Relaxed structures: P21/c HfO2(10-1) on Pmc21 ScAlN2(110) [wurtzite (10-10)]

1 cell of HfO2(10-1) on 1 of ScAlN2(110), with [010] along [001]; the film is strained by +1.2% and −4.6% in the plane and +2.5% along its normal. The learned potential PET-MAD placed the film on the substrate, for up to three pairs of terminations. DFT then relaxed up to 6 Å on each side of the interface, with the rest of the substrate held and the rest of the film rigid, and the same atoms of each slab alone.

The interface (14 Al, 20 Hf, 28 N, 40 O and 14 Sc atoms), relaxed in r2SCAN+rVV10:
116
Lattice="4.9339 0 0 0 6.7844 0 0 0 53.76" pbc="T T F"
Sc 2.516 4.677 7.019
N 4.404 1.122 7.136
N 4.497 4.73 7.178
Al 2.668 1.223 7.501
Sc 4.923 2.88 8.009
Al 0.035 6.357 7.985
N 1.935 6.409 7.952
N 2.164 2.896 8.114
N 4.607 6.376 9.948
N 4.436 2.754 10.037
Al 2.566 2.873 10.031
Sc 2.455 6.293 9.979
N 1.969 1.298 10.842
Al 0.078 1.21 10.912
N 2.157 4.477 10.999
Sc 4.924 4.517 10.954
Sc 2.464 1.184 12.839
N 4.626 1.225 12.816
N 4.437 4.391 12.943
Al 2.559 4.495 12.885
Al 0.092 2.847 13.81
N 1.97 2.951 13.752
N 2.159 6.117 13.879
Sc 4.931 6.158 13.855
Sc 2.464 2.81 15.736
N 4.626 2.852 15.712
N 4.437 6.018 15.839
Al 2.559 6.121 15.781
N 1.97 4.577 16.648
Al 0.092 4.473 16.706
N 2.159 0.959 16.775
Sc 4.931 1 16.752
Sc 2.464 4.436 18.632
N 4.626 4.478 18.609
N 4.437 0.86 18.735
Al 2.559 0.963 18.677
N 1.97 6.203 19.544
Sc 4.931 2.627 19.648
Al 0.092 6.1 19.603
N 2.159 2.585 19.672
Sc 2.451 6.048 21.533
N 4.616 6.049 21.465
N 4.445 2.518 21.642
Al 2.549 2.587 21.591
Al 0.112 0.893 22.394
N 1.997 1.03 22.449
N 2.108 4.215 22.63
Sc 4.871 4.259 22.619
N 4.631 0.756 24.183
Sc 2.47 0.912 24.501
Al 2.434 4.236 24.54
N 4.311 4.038 24.669
Al 4.915 2.317 25.23
N 1.781 2.704 25.433
N 2.072 5.897 25.579
Sc 4.832 5.899 25.555
O 3.928 1.356 26.511
Hf 2.651 2.716 27.364
O 4.293 5.329 27.443
Hf 2.505 6.227 27.763
O 1.775 4.411 28.041
O 1.556 1.298 28.104
O 4.18 2.8 28.753
Hf 0.02 4.662 29.327
O 3.788 6.732 29.471
O 1.324 6.233 29.77
Hf 0.328 1.389 29.862
O 1.171 3.247 30.334
O 3.619 4.522 30.843
Hf 2.816 6.428 31.343
O 3.865 1.661 31.488
O 1.422 1.169 31.744
Hf 2.448 3.182 31.893
O 1.699 5.082 32.425
O 4.167 6.277 32.842
Hf 4.901 1.401 33.369
O 3.882 3.421 33.53
O 1.38 2.918 33.757
Hf 0.36 4.939 33.921
O 1.093 0.062 34.449
O 3.561 1.257 34.865
Hf 2.826 3.164 35.392
O 3.845 5.183 35.555
O 1.414 4.682 35.781
Hf 2.434 6.701 35.944
O 1.699 1.826 36.471
O 4.167 3.021 36.889
Hf 4.901 4.928 37.415
O 3.882 0.164 37.577
O 1.38 6.446 37.803
Hf 0.36 1.682 37.967
O 1.093 3.59 38.496
O 3.561 4.785 38.912
Hf 2.826 6.692 39.438
O 3.845 1.927 39.601
O 1.414 1.426 39.827
Hf 2.434 3.445 39.99
O 1.699 5.354 40.517
O 4.167 6.548 40.935
Hf 4.916 1.652 41.493
O 3.884 3.681 41.622
O 1.377 3.208 41.843
Hf 0.361 5.234 42.019
O 1.156 0.305 42.529
O 3.636 1.559 43.072
Hf 2.82 3.456 43.444
O 3.824 5.419 43.633
O 1.368 4.937 43.963
Hf 2.469 0.183 44.163
O 1.54 2.131 44.424
O 3.886 3.334 45.135
Hf 0.059 5.223 45.527
O 3.882 0.327 45.698
Hf 0.272 1.98 45.865
O 1.338 6.779 45.874
O 0.74 3.744 46.744

The strained slab of P21/c HfO2(10-1) alone (20 Hf and 40 O atoms), relaxed in r2SCAN+rVV10:
60
Lattice="4.9339 0 0 0 6.7844 0 0 0 33.6" pbc="T T F"
O 3.205 1.093 6.745
Hf 2.735 2.861 7.611
O 3.783 4.832 7.616
O 1.395 4.508 7.782
Hf 2.516 6.404 7.955
O 1.423 1.509 8.361
O 3.991 2.696 9.062
Hf 4.923 4.648 9.319
O 3.828 6.681 9.519
O 1.345 6.201 9.846
Hf 0.344 1.379 10.039
O 1.161 3.278 10.41
O 3.613 4.527 10.954
Hf 2.818 6.384 11.464
O 3.832 1.629 11.635
O 1.41 1.154 11.86
Hf 2.44 3.185 11.986
O 1.689 5.075 12.543
O 4.157 6.269 12.961
Hf 4.891 1.393 13.488
O 3.872 3.413 13.649
O 1.37 2.91 13.875
Hf 0.35 4.931 14.04
O 1.083 0.054 14.568
O 3.55 1.249 14.984
Hf 2.816 3.156 15.511
O 3.835 5.175 15.673
O 1.404 4.675 15.899
Hf 2.424 6.694 16.063
O 1.689 1.818 16.59
O 4.157 3.013 17.008
Hf 4.891 4.921 17.534
O 3.872 0.157 17.696
O 1.37 6.438 17.922
Hf 0.35 1.674 18.086
O 1.083 3.582 18.615
O 3.55 4.777 19.03
Hf 2.816 6.684 19.557
O 3.835 1.919 19.72
O 1.404 1.418 19.946
Hf 2.424 3.437 20.109
O 1.689 5.346 20.636
O 4.157 6.541 21.054
Hf 4.906 1.644 21.612
O 3.874 3.673 21.741
O 1.367 3.2 21.961
Hf 0.351 5.226 22.137
O 1.145 0.297 22.648
O 3.626 1.551 23.191
Hf 2.81 3.448 23.563
O 3.814 5.411 23.752
O 1.358 4.929 24.082
Hf 2.458 0.175 24.282
O 1.529 2.123 24.543
O 3.876 3.326 25.254
Hf 0.049 5.215 25.646
O 3.872 0.319 25.817
Hf 0.262 1.972 25.984
O 1.328 6.771 25.992
O 0.73 3.736 26.863
